Relaxed point defects in Nb5Si3 (P63/mcm)

Each is one defect in a periodic cell, named by the atoms that it adds and removes. Nearby atoms may have rearranged, and its site needn't be the most stable one. Unless it was free, the lattice is the bulk crystal's, which may come from another functional.

One interstitial H atom (HNb20Si12), relaxed in r2SCAN with the lattice free:
33
Lattice="3.7745 6.5376 0 3.7745 -6.5376 0 0 0 -10.5177" pbc="T T T"
Nb 2.872 -4.894 -9.213
Si 1.519 -2.55 -9.2
Nb 1.877 0.039 -9.213
Si 4.583 0.039 -9.2
Si 1.519 2.628 -9.2
Nb 2.872 4.972 -9.213
Nb 3.798 -2.14 -7.888
Nb 3.798 2.218 -7.888
Si 2.316 -3.931 -6.583
Nb 0.974 -1.606 -6.574
Si 2.988 0.039 -6.583
Nb 5.673 0.039 -6.574
Nb 0.974 1.684 -6.574
Si 2.316 4.01 -6.583
Nb 3.798 -2.14 -5.263
Nb 3.798 2.218 -5.263
Nb 2.849 -4.853 -3.951
Nb 1.923 0.039 -3.951
Nb 2.849 4.932 -3.951
Si 1.506 -2.528 -3.942
Si 4.609 0.039 -3.942
Si 1.506 2.606 -3.942
Nb 3.798 -2.14 -2.637
Nb 3.798 2.218 -2.637
Si 2.304 -3.909 -1.325
Nb 0.95 -1.565 -1.312
Si 3.013 0.039 -1.325
Nb 5.72 0.039 -1.312
Nb 0.95 1.644 -1.312
Si 2.304 3.988 -1.325
Nb 3.798 -2.14 -0.004
H 0.024 0.039 -0.004
Nb 3.798 2.218 -0.004

One interstitial Cl atom (ClNb40Si24), relaxed in r2SCAN with the lattice free:
65
Lattice="-7.5545 0 -5.2522 7.5876 0 -5.2996 0 -13.1192 0" pbc="T T T"
Nb -0.948 -11.414 -9.337
Si 1.542 -10.486 -9.335
Si 1.542 -2.632 -9.335
Nb -0.948 -1.705 -9.337
Si 0.838 -6.559 -9.209
Nb -3.728 -10.935 -7.924
Nb 0.027 -8.765 -7.936
Nb 0.027 -4.353 -7.936
Nb -3.728 -2.184 -7.924
Cl 0.027 0 -7.936
Nb 4.762 -8.188 -6.658
Si -0.784 -6.559 -6.663
Nb 4.762 -4.93 -6.658
Si -5.253 -9.149 -6.597
Si 2.335 -9.099 -6.609
Nb -2.821 -8.187 -6.629
Nb 1.903 -6.559 -6.568
Nb -2.821 -4.931 -6.629
Si -5.253 -3.97 -6.597
Si 2.335 -4.019 -6.609
Si -4.609 0 -6.637
Nb 1.002 -11.414 -6.535
Si -1.488 -10.486 -6.537
Nb -5.647 -6.559 -6.531
Si -1.488 -2.632 -6.537
Nb 1.002 -1.705 -6.535
Nb -1.933 0 -6.522
Si 3.067 0 -6.537
Nb -3.767 -10.95 -5.286
Nb 3.804 -10.891 -5.31
Nb 0.031 -8.72 -5.292
Nb 0.031 -4.399 -5.292
Nb -3.767 -2.169 -5.286
Nb 3.804 -2.228 -5.31
Nb 5.706 -6.559 -4.052
Nb -5.6 0 -4.051
Si 4.542 0 -4.083
Nb -0.908 -11.473 -3.976
Si 1.522 -10.519 -3.95
Si -2.281 -9.149 -3.976
Si 5.274 -9.099 -4.011
Nb 2.847 -8.188 -3.962
Nb -1.886 -6.559 -4.041
Nb 2.847 -4.931 -3.962
Si -2.281 -3.97 -3.976
Si 5.274 -4.019 -4.011
Si 1.522 -2.6 -3.95
Nb -0.908 -1.645 -3.976
Nb 1.883 0 -3.989
Nb -4.712 -8.187 -3.943
Si 0.82 -6.559 -3.935
Nb -4.712 -4.931 -3.943
Si -2.924 0 -3.936
Nb 0.011 -8.743 -2.66
Nb 0.011 -4.376 -2.66
Nb -3.806 -10.935 -2.649
Nb -3.806 -2.184 -2.649
Si -1.501 -10.519 -1.37
Si -0.799 -6.559 -1.385
Si -1.501 -2.6 -1.37
Nb 0.929 -11.473 -1.345
Nb 0.929 -1.645 -1.345
Nb -1.861 0 -1.331
Nb -0.01 -8.72 -0.028
Nb -0.01 -4.399 -0.028

One interstitial Fe atom (FeNb40Si24, net moment 1.9 μB), relaxed in r2SCAN with the lattice free:
65
Lattice="-7.489 0 -5.1951 7.6045 0 -5.3613 0 -13.1821 0" pbc="T T T"
Nb -0.888 -11.449 -9.321
Si 1.585 -10.575 -9.299
Si 1.585 -2.591 -9.299
Nb -0.888 -1.717 -9.321
Si 0.912 -6.583 -9.168
Fe 0.093 -13.174 -7.926
Nb -3.658 -10.965 -7.879
Nb 0.093 -8.8 -7.926
Nb 0.093 -4.365 -7.926
Nb -3.658 -2.201 -7.879
Si 3.072 -13.174 -6.693
Nb 4.809 -8.222 -6.717
Si -0.725 -6.583 -6.684
Nb 4.809 -4.944 -6.717
Si -4.546 -13.174 -6.646
Si -1.398 -10.575 -6.553
Si 2.391 -9.133 -6.611
Nb -2.753 -8.238 -6.624
Nb -2.753 -4.928 -6.624
Si 2.391 -4.033 -6.611
Si -1.398 -2.591 -6.553
Nb -1.855 -13.174 -6.457
Nb 5.778 -13.174 -6.546
Nb 1.075 -11.449 -6.531
Si -5.181 -9.183 -6.52
Nb 2.004 -6.583 -6.491
Si -5.181 -3.983 -6.52
Nb 1.075 -1.717 -6.531
Nb -5.522 -6.583 -6.397
Nb 3.838 -10.972 -5.328
Nb 0.068 -8.744 -5.285
Nb 0.068 -4.422 -5.285
Nb 3.838 -2.194 -5.328
Nb -3.709 -11.002 -5.245
Nb -3.709 -2.164 -5.245
Nb 5.672 -6.583 -4.166
Nb 1.897 -13.174 -4.111
Nb -1.896 -6.583 -4.094
Nb -5.563 -13.174 -4.034
Si 4.604 -13.174 -3.964
Si 1.553 -10.556 -3.956
Si -2.237 -9.183 -3.971
Si 5.285 -9.133 -4.046
Si -2.237 -3.983 -3.971
Si 5.285 -4.033 -4.046
Si 1.553 -2.609 -3.956
Nb -0.865 -11.51 -3.886
Nb -4.665 -8.238 -3.867
Nb 2.867 -8.222 -3.94
Si 0.843 -6.583 -3.901
Nb -4.665 -4.928 -3.867
Nb 2.867 -4.944 -3.94
Nb -0.865 -1.656 -3.886
Si -2.871 -13.174 -3.844
Nb -3.76 -10.965 -2.612
Nb 0.036 -8.775 -2.648
Nb 0.036 -4.391 -2.648
Nb -3.76 -2.201 -2.612
Nb 0.937 -11.51 -1.41
Si -0.772 -6.583 -1.395
Nb 0.937 -1.656 -1.41
Si -1.482 -10.556 -1.34
Si -1.482 -2.609 -1.34
Nb 0.003 -8.744 -0.01
Nb 0.003 -4.422 -0.01
